Relaxed structures from a DFT study of these cases:
- a 2-atom Zn cluster on bare AlN(10-10)
- a single Zn adatom on bare AlN(10-10)
- a 3-atom Zn cluster on bare AlN(10-10)
- a 4-atom Zn cluster on bare AlN(10-10)
- a 5-atom Zn cluster on bare AlN(10-10)
- a 6-atom Zn cluster on bare AlN(10-10)

They can include metastable forms and reference structures, such as a clean host or a free molecule. Learned potentials proposed many of the starting structures, and made any amorphous part.

A slab (Al48N48Zn4), relaxed in PBEsol with the first 48 atoms held:
100
Lattice="10.556 0 0 -4.6852 8.7729 0 0 0 27.4" pbc="T T F"
N 8.3 0.931 2
N 0.482 2.393 2
N 3.22 3.856 2
N 5.958 5.318 2
N -1.861 6.78 2
N 0.877 8.242 2
Al 1.306 0.851 2.201
Al 4.044 2.313 2.201
Al 6.782 3.775 2.201
Al -1.037 5.237 2.201
Al 1.701 6.699 2.201
Al 4.439 8.161 2.201
Al 6.656 0.716 2.763
N 3.024 0.928 2.84
Al -1.162 2.178 2.763
N 5.762 2.39 2.84
Al 1.576 3.64 2.763
N -2.057 3.853 2.84
Al 4.313 5.102 2.763
N 0.681 5.315 2.84
Al -3.505 6.564 2.763
N 3.419 6.777 2.84
Al -0.767 8.026 2.763
N -4.399 8.239 2.84
N 6.92 0.221 4.64
N -0.898 1.683 4.64
N 1.84 3.146 4.64
N 4.577 4.608 4.64
N -3.241 6.07 4.64
N -0.503 7.532 4.64
Al -0.01 0.019 4.68
Al 2.728 1.482 4.68
Al 5.466 2.944 4.68
Al -2.352 4.406 4.68
Al 0.386 5.868 4.68
Al 3.124 7.33 4.68
Al 5.277 0.003 5.512
N 1.644 0.218 5.535
Al 8.015 1.465 5.512
N 4.381 1.681 5.535
Al 0.197 2.927 5.512
N 7.119 3.143 5.535
Al 2.935 4.389 5.512
N -0.699 4.605 5.535
Al 5.672 5.852 5.512
N 2.039 6.067 5.535
Al -2.146 7.314 5.512
N 4.776 7.529 5.535
N 8.3 0.958 7.313
Al 4.093 2.203 7.342
Al 6.845 3.673 7.342
N 3.206 3.873 7.327
N 5.95 5.339 7.327
Al 1.745 6.576 7.326
Al 4.516 8.056 7.326
N 0.856 8.258 7.313
Al 1.374 0.739 7.362
N 0.472 2.421 7.355
Al -0.981 5.118 7.363
N -1.878 6.804 7.354
Al 6.633 0.761 8.144
N 3.417 6.78 8.128
Al 9.367 2.199 8.23
N 5.744 2.423 8.215
Al 1.576 3.682 8.236
Al 4.306 5.115 8.212
N 0.663 5.345 8.241
Al 7.016 6.587 8.235
Al -0.771 8.06 8.227
N -4.414 8.271 8.24
N 3.023 0.963 8.258
N 8.471 3.872 8.257
N 6.922 0.22 9.899
Al 3.128 7.318 9.882
Al 5.497 2.887 10.035
N 4.599 4.566 10.027
Al 2.745 1.438 10.117
N 9.649 1.664 10.082
N 1.886 3.15 10.088
Al -2.324 4.365 10.116
Al 0.4 5.844 10.106
N 7.287 6.033 10.086
N -0.483 7.528 10.08
Al -4.681 8.769 10.103
Al 0.15 3.04 10.701
Al -2.214 7.415 10.699
N 2.067 6.145 10.815
N 4.7 7.546 10.807
Al 5.358 0.003 10.862
N 1.647 0.201 10.906
Al 7.97 1.393 10.878
Al 2.913 4.531 10.916
N -0.686 4.593 10.906
Al 5.571 5.944 10.912
N 4.434 1.61 10.956
N 7.149 3.059 10.954
Zn 3.173 7.337 12.492
Zn 4.163 2.674 12.618
Zn 6.422 3.871 12.62
Zn 4.321 5.101 13.144

A slab (Al48N48Zn4), relaxed in rev-vdW-DF2 with the first 48 atoms held:
100
Lattice="10.556 0 0 -4.6852 8.7729 0 0 0 27.4" pbc="T T F"
N 8.3 0.931 2
N 0.482 2.393 2
N 3.22 3.856 2
N 5.958 5.318 2
N -1.861 6.78 2
N 0.877 8.242 2
Al 1.306 0.851 2.201
Al 4.044 2.313 2.201
Al 6.782 3.775 2.201
Al -1.037 5.237 2.201
Al 1.701 6.699 2.201
Al 4.439 8.161 2.201
Al 6.656 0.716 2.763
N 3.024 0.928 2.84
Al -1.162 2.178 2.763
N 5.762 2.39 2.84
Al 1.576 3.64 2.763
N -2.057 3.853 2.84
Al 4.313 5.102 2.763
N 0.681 5.315 2.84
Al -3.505 6.564 2.763
N 3.419 6.777 2.84
Al -0.767 8.026 2.763
N -4.399 8.239 2.84
N 6.92 0.221 4.64
N -0.898 1.683 4.64
N 1.84 3.146 4.64
N 4.577 4.608 4.64
N -3.241 6.07 4.64
N -0.503 7.532 4.64
Al -0.01 0.019 4.68
Al 2.728 1.482 4.68
Al 5.466 2.944 4.68
Al -2.352 4.406 4.68
Al 0.386 5.868 4.68
Al 3.124 7.33 4.68
Al 5.277 0.003 5.512
N 1.644 0.218 5.535
Al 8.015 1.465 5.512
N 4.381 1.681 5.535
Al 0.197 2.927 5.512
N 7.119 3.143 5.535
Al 2.935 4.389 5.512
N -0.699 4.605 5.535
Al 5.672 5.852 5.512
N 2.039 6.067 5.535
Al -2.146 7.314 5.512
N 4.776 7.529 5.535
N 8.299 0.956 7.323
Al 4.099 2.205 7.348
N 0.477 2.426 7.347
Al 6.841 3.667 7.349
N 3.21 3.877 7.332
N 5.94 5.333 7.331
N -1.885 6.794 7.344
Al 4.507 8.047 7.345
N 0.864 8.264 7.331
Al 1.371 0.744 7.354
Al -0.977 5.117 7.363
Al 1.757 6.577 7.35
Al 6.655 0.749 8.192
Al -1.184 2.215 8.218
N 5.748 2.412 8.238
Al 1.578 3.686 8.242
Al 4.294 5.128 8.234
N 0.662 5.344 8.25
Al 7.015 6.574 8.234
N 3.409 6.801 8.209
Al -0.788 8.05 8.2
N -4.405 8.262 8.232
N 3.019 0.96 8.258
N 8.469 3.881 8.26
N 6.944 0.214 9.999
N -0.882 1.672 10.04
N 4.583 4.585 10.04
Al 3.124 7.281 10.034
N -0.507 7.499 10.048
Al 0.027 0.004 10.069
Al 2.726 1.454 10.114
Al 5.49 2.922 10.056
N 1.883 3.152 10.09
Al -2.333 4.374 10.132
Al 0.414 5.821 10.133
N 7.287 6.033 10.093
Al 5.272 0.038 10.705
Al 0.155 3.036 10.723
Al -2.222 7.406 10.719
N 1.649 0.201 10.917
Al 8.011 1.479 10.898
N 4.419 1.621 10.944
N 7.13 3.089 10.943
N -0.696 4.583 10.921
Al 5.593 5.909 10.942
N 2.045 6.1 10.899
N 4.771 7.544 10.861
Al 2.919 4.509 10.988
Zn 4.122 8.496 12.574
Zn 4.064 2.607 12.709
Zn 6.63 3.229 12.941
Zn 4.795 4.905 13.162

A slab (Al48N48Zn4), relaxed in PBEsol with the first 48 atoms held:
100
Lattice="10.556 0 0 -4.6852 8.7729 0 0 0 27.4" pbc="T T F"
N 8.3 0.931 2
N 0.482 2.393 2
N 3.22 3.856 2
N 5.958 5.318 2
N -1.861 6.78 2
N 0.877 8.242 2
Al 1.306 0.851 2.201
Al 4.044 2.313 2.201
Al 6.782 3.775 2.201
Al -1.037 5.237 2.201
Al 1.701 6.699 2.201
Al 4.439 8.161 2.201
Al 6.656 0.716 2.763
N 3.024 0.928 2.84
Al -1.162 2.178 2.763
N 5.762 2.39 2.84
Al 1.576 3.64 2.763
N -2.057 3.853 2.84
Al 4.313 5.102 2.763
N 0.681 5.315 2.84
Al -3.505 6.564 2.763
N 3.419 6.777 2.84
Al -0.767 8.026 2.763
N -4.399 8.239 2.84
N 6.92 0.221 4.64
N -0.898 1.683 4.64
N 1.84 3.146 4.64
N 4.577 4.608 4.64
N -3.241 6.07 4.64
N -0.503 7.532 4.64
Al -0.01 0.019 4.68
Al 2.728 1.482 4.68
Al 5.466 2.944 4.68
Al -2.352 4.406 4.68
Al 0.386 5.868 4.68
Al 3.124 7.33 4.68
Al 5.277 0.003 5.512
N 1.644 0.218 5.535
Al 8.015 1.465 5.512
N 4.381 1.681 5.535
Al 0.197 2.927 5.512
N 7.119 3.143 5.535
Al 2.935 4.389 5.512
N -0.699 4.605 5.535
Al 5.672 5.852 5.512
N 2.039 6.067 5.535
Al -2.146 7.314 5.512
N 4.776 7.529 5.535
Al 1.363 0.744 7.342
N 8.306 0.962 7.337
Al 4.101 2.207 7.342
N 0.476 2.417 7.321
N 3.203 3.874 7.321
Al -0.978 5.113 7.348
N 5.928 5.33 7.337
Al 1.771 6.582 7.348
N -1.88 6.794 7.325
N 0.877 8.266 7.325
Al 6.839 3.657 7.354
Al 4.505 8.047 7.355
Al 6.654 0.752 8.187
N 3.017 0.94 8.226
Al -1.153 2.226 8.225
N 5.736 2.409 8.244
Al 1.552 3.684 8.21
N 8.479 3.877 8.232
Al 4.268 5.121 8.225
N 0.662 5.351 8.208
Al 7.022 6.586 8.187
N 3.411 6.807 8.232
Al -0.777 8.045 8.167
N -4.401 8.271 8.244
N 6.957 0.207 10.028
Al 2.736 1.468 10.033
N 1.849 3.128 9.986
N 7.306 6.032 10.028
N -0.493 7.513 10.004
N -0.849 1.687 10.069
Al 5.493 2.928 10.099
Al -2.324 4.358 10.107
N 4.547 4.569 10.069
Al 0.413 5.817 10.073
Al 3.148 7.28 10.107
Al 5.86 8.761 10.099
Al 5.255 0.066 10.66
Al 7.982 1.59 10.685
Al 5.587 5.948 10.685
Al -2.187 7.367 10.66
N 1.675 0.175 10.931
N 4.4 1.63 10.931
Al 0.194 3.051 10.916
N 7.121 3.123 10.9
Al 2.833 4.461 10.916
N -0.701 4.624 10.873
N 2.024 6.08 10.873
N 4.791 7.516 10.9
Zn 1.396 1.293 12.652
Zn 3.626 2.485 12.652
Zn 1.374 4.014 13.249
Zn 2.19 2.491 14.844

A slab (Al48N48Zn4), relaxed in rev-vdW-DF2 with the first 48 atoms held:
100
Lattice="10.556 0 0 -4.6852 8.7729 0 0 0 27.4" pbc="T T F"
N 8.3 0.931 2
N 0.482 2.393 2
N 3.22 3.856 2
N 5.958 5.318 2
N -1.861 6.78 2
N 0.877 8.242 2
Al 1.306 0.851 2.201
Al 4.044 2.313 2.201
Al 6.782 3.775 2.201
Al -1.037 5.237 2.201
Al 1.701 6.699 2.201
Al 4.439 8.161 2.201
Al 6.656 0.716 2.763
N 3.024 0.928 2.84
Al -1.162 2.178 2.763
N 5.762 2.39 2.84
Al 1.576 3.64 2.763
N -2.057 3.853 2.84
Al 4.313 5.102 2.763
N 0.681 5.315 2.84
Al -3.505 6.564 2.763
N 3.419 6.777 2.84
Al -0.767 8.026 2.763
N -4.399 8.239 2.84
N 6.92 0.221 4.64
N -0.898 1.683 4.64
N 1.84 3.146 4.64
N 4.577 4.608 4.64
N -3.241 6.07 4.64
N -0.503 7.532 4.64
Al -0.01 0.019 4.68
Al 2.728 1.482 4.68
Al 5.466 2.944 4.68
Al -2.352 4.406 4.68
Al 0.386 5.868 4.68
Al 3.124 7.33 4.68
Al 5.277 0.003 5.512
N 1.644 0.218 5.535
Al 8.015 1.465 5.512
N 4.381 1.681 5.535
Al 0.197 2.927 5.512
N 7.119 3.143 5.535
Al 2.935 4.389 5.512
N -0.699 4.605 5.535
Al 5.672 5.852 5.512
N 2.039 6.067 5.535
Al -2.146 7.314 5.512
N 4.776 7.529 5.535
Al 1.363 0.743 7.349
N 8.305 0.962 7.342
Al 4.102 2.206 7.349
N 0.476 2.417 7.329
N 3.203 3.874 7.329
N 5.93 5.331 7.341
N -1.879 6.794 7.331
N 0.876 8.265 7.331
Al 6.84 3.656 7.36
Al -0.977 5.112 7.355
Al 1.772 6.58 7.355
Al 4.505 8.047 7.361
Al 6.653 0.75 8.199
N 3.016 0.942 8.239
Al -1.156 2.224 8.235
Al 1.554 3.68 8.228
N 8.479 3.876 8.245
Al 4.272 5.122 8.235
N 0.663 5.349 8.223
Al 7.024 6.586 8.199
N 3.41 6.807 8.245
Al -0.777 8.046 8.18
N 5.737 2.409 8.255
N -4.401 8.27 8.254
N 6.955 0.206 10.046
N 1.85 3.127 10.02
N 7.309 6.032 10.045
N -0.491 7.511 10.022
Al 2.739 1.462 10.056
N -0.852 1.684 10.083
Al 5.491 2.922 10.116
Al -2.325 4.358 10.126
N 4.551 4.569 10.083
Al 0.413 5.817 10.091
Al 3.148 7.282 10.127
Al 5.865 8.759 10.116
Al 5.256 0.061 10.697
Al 7.984 1.581 10.722
Al 5.593 5.942 10.722
Al -2.182 7.363 10.697
N 1.679 0.173 10.947
N 4.399 1.626 10.948
Al 0.188 3.045 10.937
N 7.122 3.119 10.918
Al 2.843 4.463 10.936
N -0.7 4.62 10.893
N 2.026 6.076 10.893
N 4.794 7.514 10.918
Zn 1.336 1.292 12.728
Zn 3.657 2.534 12.729
Zn 1.322 4.114 13.353
Zn 2.177 2.511 14.965

A slab (Al48N48Zn5), relaxed in r2SCAN+rVV10 with the first 48 atoms held:
101
Lattice="10.556 0 0 -4.6852 8.7729 0 0 0 27.4" pbc="T T F"
N 8.3 0.931 2
N 0.482 2.393 2
N 3.22 3.856 2
N 5.958 5.318 2
N -1.861 6.78 2
N 0.877 8.242 2
Al 1.306 0.851 2.201
Al 4.044 2.313 2.201
Al 6.782 3.775 2.201
Al -1.037 5.237 2.201
Al 1.701 6.699 2.201
Al 4.439 8.161 2.201
Al 6.656 0.716 2.763
N 3.024 0.928 2.84
Al -1.162 2.178 2.763
N 5.762 2.39 2.84
Al 1.576 3.64 2.763
N -2.057 3.853 2.84
Al 4.313 5.102 2.763
N 0.681 5.315 2.84
Al -3.505 6.564 2.763
N 3.419 6.777 2.84
Al -0.767 8.026 2.763
N -4.399 8.239 2.84
N 6.92 0.221 4.64
N -0.898 1.683 4.64
N 1.84 3.146 4.64
N 4.577 4.608 4.64
N -3.241 6.07 4.64
N -0.503 7.532 4.64
Al -0.01 0.019 4.68
Al 2.728 1.482 4.68
Al 5.466 2.944 4.68
Al -2.352 4.406 4.68
Al 0.386 5.868 4.68
Al 3.124 7.33 4.68
Al 5.277 0.003 5.512
N 1.644 0.218 5.535
Al 8.015 1.465 5.512
N 4.381 1.681 5.535
Al 0.197 2.927 5.512
N 7.119 3.143 5.535
Al 2.935 4.389 5.512
N -0.699 4.605 5.535
Al 5.672 5.852 5.512
N 2.039 6.067 5.535
Al -2.146 7.314 5.512
N 4.776 7.529 5.535
Al 1.364 0.743 7.332
N 8.288 0.95 7.32
Al 4.103 2.192 7.344
N 0.465 2.408 7.316
Al 6.843 3.657 7.345
N 3.197 3.871 7.328
Al -0.968 5.128 7.333
N 5.947 5.339 7.325
N -1.858 6.802 7.308
Al 4.491 8.052 7.337
N 0.873 8.268 7.34
Al 1.762 6.59 7.354
Al 6.657 0.754 8.221
N 2.997 0.946 8.22
Al 9.371 2.209 8.197
N 5.745 2.409 8.212
Al 1.537 3.659 8.199
N -2.056 3.884 8.199
Al 4.29 5.133 8.173
N 0.666 5.338 8.231
Al -3.496 6.6 8.172
N 3.413 6.811 8.248
Al -0.789 8.052 8.204
N 6.145 8.255 8.207
N 9.65 1.651 9.984
N 1.817 3.112 10.027
Al -2.335 4.382 10.026
N 4.563 4.574 10.005
N -3.192 6.083 9.968
N -0.499 7.519 10.02
Al -4.68 8.764 10.004
N 6.963 0.225 10.083
Al 2.753 1.454 10.059
Al 5.474 2.9 10.073
Al 0.407 5.847 10.079
Al 3.126 7.301 10.115
Al 5.695 5.855 10.636
Al 5.223 0.11 10.679
Al 2.853 4.481 10.659
N 7.098 3.203 10.806
N 1.641 0.201 10.895
Al 7.972 1.627 10.889
N 4.378 1.657 10.858
Al 0.134 2.939 10.873
N -0.689 4.578 10.905
N 2.047 6.041 10.886
Al -2.153 7.344 10.95
N 4.844 7.439 10.901
Zn 1.012 1.042 12.6
Zn -1.341 5.669 12.615
Zn 5.115 7.988 12.805
Zn 9.182 1.542 13.155
Zn -0.382 3.718 13.8

A slab (Al48N48Zn5), relaxed in r2SCAN+rVV10 with the first 48 atoms held:
101
Lattice="10.556 0 0 -4.6852 8.7729 0 0 0 27.4" pbc="T T F"
N 8.3 0.931 2
N 0.482 2.393 2
N 3.22 3.856 2
N 5.958 5.318 2
N -1.861 6.78 2
N 0.877 8.242 2
Al 1.306 0.851 2.201
Al 4.044 2.313 2.201
Al 6.782 3.775 2.201
Al -1.037 5.237 2.201
Al 1.701 6.699 2.201
Al 4.439 8.161 2.201
Al 6.656 0.716 2.763
N 3.024 0.928 2.84
Al -1.162 2.178 2.763
N 5.762 2.39 2.84
Al 1.576 3.64 2.763
N -2.057 3.853 2.84
Al 4.313 5.102 2.763
N 0.681 5.315 2.84
Al -3.505 6.564 2.763
N 3.419 6.777 2.84
Al -0.767 8.026 2.763
N -4.399 8.239 2.84
N 6.92 0.221 4.64
N -0.898 1.683 4.64
N 1.84 3.146 4.64
N 4.577 4.608 4.64
N -3.241 6.07 4.64
N -0.503 7.532 4.64
Al -0.01 0.019 4.68
Al 2.728 1.482 4.68
Al 5.466 2.944 4.68
Al -2.352 4.406 4.68
Al 0.386 5.868 4.68
Al 3.124 7.33 4.68
Al 5.277 0.003 5.512
N 1.644 0.218 5.535
Al 8.015 1.465 5.512
N 4.381 1.681 5.535
Al 0.197 2.927 5.512
N 7.119 3.143 5.535
Al 2.935 4.389 5.512
N -0.699 4.605 5.535
Al 5.672 5.852 5.512
N 2.039 6.067 5.535
Al -2.146 7.314 5.512
N 4.776 7.529 5.535
N 8.292 0.951 7.314
Al 4.095 2.195 7.334
N 0.462 2.415 7.334
Al 6.847 3.665 7.335
N 3.202 3.867 7.31
N 5.947 5.339 7.323
Al 1.753 6.59 7.332
N -1.861 6.808 7.339
Al 4.5 8.055 7.333
N 0.867 8.262 7.312
Al 1.369 0.742 7.352
Al -0.972 5.123 7.35
Al 6.64 0.745 8.187
N 3.015 0.955 8.232
Al 9.361 2.199 8.212
N 5.748 2.414 8.189
Al 1.564 3.676 8.205
N 8.481 3.877 8.23
Al 4.282 5.116 8.175
N 0.674 5.351 8.229
Al -3.517 6.596 8.182
N 3.411 6.79 8.197
Al -0.757 8.072 8.221
N 6.136 8.259 8.233
N 6.932 0.193 9.95
Al 5.468 2.913 9.99
N 1.842 3.136 10.008
N 4.56 4.586 9.977
N -3.222 6.05 10.036
Al 3.12 7.297 9.989
Al 0.024 0.013 10.08
Al 2.741 1.464 10.091
N 9.638 1.655 10.055
Al -2.318 4.371 10.085
Al 0.389 5.837 10.079
N -0.461 7.541 10.061
Al 0.142 3.028 10.678
Al 5.621 5.891 10.655
Al -2.181 7.436 10.674
N 7.103 3.133 10.847
Al 5.309 0.09 10.938
N 1.655 0.201 10.874
Al 7.945 1.474 10.893
N 4.401 1.694 10.885
N -0.685 4.585 10.873
N 2.059 6.044 10.886
N 4.793 7.478 10.877
Al 2.908 4.393 10.959
Zn 4.066 2.986 12.624
Zn 1.869 6.94 12.635
Zn 4.184 8.031 12.704
Zn 6.502 2.852 12.792
Zn 6.845 0.477 13.132

A slab (Al48N48Zn5), relaxed in r2SCAN+rVV10 with the first 48 atoms held:
101
Lattice="10.556 0 0 -4.6852 8.7729 0 0 0 27.4" pbc="T T F"
N 8.3 0.931 2
N 0.482 2.393 2
N 3.22 3.856 2
N 5.958 5.318 2
N -1.861 6.78 2
N 0.877 8.242 2
Al 1.306 0.851 2.201
Al 4.044 2.313 2.201
Al 6.782 3.775 2.201
Al -1.037 5.237 2.201
Al 1.701 6.699 2.201
Al 4.439 8.161 2.201
Al 6.656 0.716 2.763
N 3.024 0.928 2.84
Al -1.162 2.178 2.763
N 5.762 2.39 2.84
Al 1.576 3.64 2.763
N -2.057 3.853 2.84
Al 4.313 5.102 2.763
N 0.681 5.315 2.84
Al -3.505 6.564 2.763
N 3.419 6.777 2.84
Al -0.767 8.026 2.763
N -4.399 8.239 2.84
N 6.92 0.221 4.64
N -0.898 1.683 4.64
N 1.84 3.146 4.64
N 4.577 4.608 4.64
N -3.241 6.07 4.64
N -0.503 7.532 4.64
Al -0.01 0.019 4.68
Al 2.728 1.482 4.68
Al 5.466 2.944 4.68
Al -2.352 4.406 4.68
Al 0.386 5.868 4.68
Al 3.124 7.33 4.68
Al 5.277 0.003 5.512
N 1.644 0.218 5.535
Al 8.015 1.465 5.512
N 4.381 1.681 5.535
Al 0.197 2.927 5.512
N 7.119 3.143 5.535
Al 2.935 4.389 5.512
N -0.699 4.605 5.535
Al 5.672 5.852 5.512
N 2.039 6.067 5.535
Al -2.146 7.314 5.512
N 4.776 7.529 5.535
N 8.3 0.953 7.313
Al 4.099 2.204 7.337
N 0.472 2.419 7.343
Al 6.842 3.667 7.334
N 3.206 3.872 7.316
N 5.946 5.334 7.312
Al 1.754 6.582 7.335
N -1.88 6.797 7.336
Al 4.508 8.054 7.33
N 0.865 8.263 7.322
Al 1.37 0.742 7.351
Al -0.978 5.116 7.351
Al 6.659 0.749 8.176
N 3.024 0.959 8.243
Al 9.367 2.201 8.216
N 5.753 2.405 8.208
Al 1.571 3.684 8.213
N 8.473 3.87 8.229
Al 4.293 5.135 8.182
N 0.663 5.343 8.224
Al 7.014 6.583 8.205
N 3.409 6.805 8.176
Al -0.783 8.054 8.185
N -4.41 8.264 8.22
N 6.935 0.227 9.977
N 9.654 1.665 10.043
Al 5.499 2.918 10.007
N 4.587 4.577 9.955
N 7.301 6.029 10.04
Al 3.122 7.296 9.987
N -0.499 7.517 10.036
Al 0.015 0.001 10.065
Al 2.726 1.452 10.096
N 1.874 3.144 10.06
Al -2.321 4.367 10.076
Al 0.411 5.832 10.099
Al 5.266 0.072 10.681
Al 0.144 3.034 10.681
Al -2.223 7.406 10.668
N 2.057 6.094 10.83
N 4.772 7.503 10.816
N 1.653 0.193 10.871
N 4.417 1.656 10.939
N 7.133 3.098 10.915
Al 2.924 4.518 10.853
N -0.692 4.584 10.866
Al 5.601 5.878 10.864
Al 8.002 1.455 10.968
Zn 4.105 2.85 12.582
Zn 6.458 3.993 12.573
Zn 3.98 8.283 12.563
Zn 4.163 5.559 13.266
Zn 5.097 3.94 14.745

A slab (Al48N48Zn5), relaxed in r2SCAN+rVV10 with the first 48 atoms held:
101
Lattice="10.556 0 0 -4.6852 8.7729 0 0 0 27.4" pbc="T T F"
N 8.3 0.931 2
N 0.482 2.393 2
N 3.22 3.856 2
N 5.958 5.318 2
N -1.861 6.78 2
N 0.877 8.242 2
Al 1.306 0.851 2.201
Al 4.044 2.313 2.201
Al 6.782 3.775 2.201
Al -1.037 5.237 2.201
Al 1.701 6.699 2.201
Al 4.439 8.161 2.201
Al 6.656 0.716 2.763
N 3.024 0.928 2.84
Al -1.162 2.178 2.763
N 5.762 2.39 2.84
Al 1.576 3.64 2.763
N -2.057 3.853 2.84
Al 4.313 5.102 2.763
N 0.681 5.315 2.84
Al -3.505 6.564 2.763
N 3.419 6.777 2.84
Al -0.767 8.026 2.763
N -4.399 8.239 2.84
N 6.92 0.221 4.64
N -0.898 1.683 4.64
N 1.84 3.146 4.64
N 4.577 4.608 4.64
N -3.241 6.07 4.64
N -0.503 7.532 4.64
Al -0.01 0.019 4.68
Al 2.728 1.482 4.68
Al 5.466 2.944 4.68
Al -2.352 4.406 4.68
Al 0.386 5.868 4.68
Al 3.124 7.33 4.68
Al 5.277 0.003 5.512
N 1.644 0.218 5.535
Al 8.015 1.465 5.512
N 4.381 1.681 5.535
Al 0.197 2.927 5.512
N 7.119 3.143 5.535
Al 2.935 4.389 5.512
N -0.699 4.605 5.535
Al 5.672 5.852 5.512
N 2.039 6.067 5.535
Al -2.146 7.314 5.512
N 4.776 7.529 5.535
Al 1.363 0.744 7.331
N 8.289 0.951 7.319
Al 4.103 2.192 7.343
N 0.465 2.408 7.316
Al 6.843 3.656 7.346
N 3.196 3.871 7.327
Al -0.969 5.128 7.334
N 5.947 5.339 7.323
N -1.858 6.803 7.306
Al 4.49 8.053 7.335
N 0.873 8.269 7.339
Al 1.76 6.591 7.354
Al 6.658 0.755 8.222
N 2.997 0.948 8.219
Al 9.371 2.209 8.198
N 5.745 2.409 8.213
Al 1.535 3.658 8.199
N -2.055 3.884 8.2
Al 4.288 5.132 8.171
N 0.665 5.338 8.232
Al -3.496 6.6 8.169
N 3.413 6.811 8.245
Al -0.788 8.053 8.202
N 6.144 8.255 8.205
N 9.649 1.649 9.983
N 1.817 3.111 10.027
Al -2.333 4.382 10.029
N 4.562 4.572 10
N -3.192 6.082 9.963
N -0.496 7.519 10.016
Al -4.68 8.764 10
N 6.964 0.228 10.082
Al 2.755 1.457 10.057
Al 5.475 2.899 10.073
Al 0.408 5.845 10.082
Al 3.123 7.301 10.109
Al 5.698 5.846 10.628
Al 5.224 0.111 10.676
Al 2.853 4.482 10.656
N 7.096 3.21 10.813
N 1.642 0.201 10.887
Al 7.973 1.631 10.905
N 4.38 1.656 10.857
Al 0.133 2.935 10.877
N -0.689 4.578 10.913
N 2.049 6.041 10.886
Al -2.153 7.347 10.936
N 4.844 7.431 10.893
Zn 1.02 0.993 12.608
Zn -1.36 5.707 12.617
Zn 5.037 8.002 12.778
Zn 9.223 1.542 13.146
Zn -0.459 3.746 13.759

A slab (Al48N48Zn5), relaxed in PBEsol with the first 48 atoms held:
101
Lattice="10.556 0 0 -4.6852 8.7729 0 0 0 27.4" pbc="T T F"
N 8.3 0.931 2
N 0.482 2.393 2
N 3.22 3.856 2
N 5.958 5.318 2
N -1.861 6.78 2
N 0.877 8.242 2
Al 1.306 0.851 2.201
Al 4.044 2.313 2.201
Al 6.782 3.775 2.201
Al -1.037 5.237 2.201
Al 1.701 6.699 2.201
Al 4.439 8.161 2.201
Al 6.656 0.716 2.763
N 3.024 0.928 2.84
Al -1.162 2.178 2.763
N 5.762 2.39 2.84
Al 1.576 3.64 2.763
N -2.057 3.853 2.84
Al 4.313 5.102 2.763
N 0.681 5.315 2.84
Al -3.505 6.564 2.763
N 3.419 6.777 2.84
Al -0.767 8.026 2.763
N -4.399 8.239 2.84
N 6.92 0.221 4.64
N -0.898 1.683 4.64
N 1.84 3.146 4.64
N 4.577 4.608 4.64
N -3.241 6.07 4.64
N -0.503 7.532 4.64
Al -0.01 0.019 4.68
Al 2.728 1.482 4.68
Al 5.466 2.944 4.68
Al -2.352 4.406 4.68
Al 0.386 5.868 4.68
Al 3.124 7.33 4.68
Al 5.277 0.003 5.512
N 1.644 0.218 5.535
Al 8.015 1.465 5.512
N 4.381 1.681 5.535
Al 0.197 2.927 5.512
N 7.119 3.143 5.535
Al 2.935 4.389 5.512
N -0.699 4.605 5.535
Al 5.672 5.852 5.512
N 2.039 6.067 5.535
Al -2.146 7.314 5.512
N 4.776 7.529 5.535
N 8.291 0.952 7.318
Al 4.095 2.193 7.34
N 0.461 2.415 7.339
Al 6.847 3.664 7.341
N 3.201 3.868 7.314
N 5.947 5.34 7.327
Al 1.754 6.59 7.338
N -1.861 6.809 7.344
Al 4.5 8.054 7.34
N 0.867 8.263 7.316
Al 1.369 0.74 7.359
Al -0.971 5.122 7.357
Al 6.641 0.743 8.198
N 3.015 0.957 8.247
Al 9.361 2.196 8.226
N 5.747 2.414 8.202
Al 1.564 3.674 8.216
N 8.481 3.878 8.242
Al 4.283 5.115 8.187
N 0.673 5.352 8.242
Al -3.517 6.595 8.195
N 3.411 6.791 8.211
Al -0.756 8.07 8.234
N 6.135 8.261 8.247
N 6.932 0.194 9.964
Al 5.469 2.907 10.009
N 1.844 3.136 10.023
N 4.557 4.581 9.991
N -3.22 6.047 10.05
Al 3.122 7.296 10.01
Al 0.025 0.009 10.097
Al 2.742 1.461 10.109
N 9.635 1.653 10.07
Al -2.314 4.367 10.099
Al 0.389 5.835 10.094
N -0.458 7.542 10.076
Al 0.141 3.028 10.693
Al 5.622 5.882 10.679
Al -2.182 7.439 10.686
N 1.651 0.207 10.908
Al 7.945 1.469 10.924
N 4.397 1.695 10.921
N 7.103 3.138 10.877
N -0.686 4.59 10.906
N 2.056 6.046 10.914
N 4.797 7.475 10.907
Al 5.311 0.087 10.964
Al 2.909 4.393 10.979
Zn 4.073 2.999 12.64
Zn 1.873 6.95 12.654
Zn 4.176 8.045 12.723
Zn 6.493 2.851 12.813
Zn 6.832 0.484 13.157
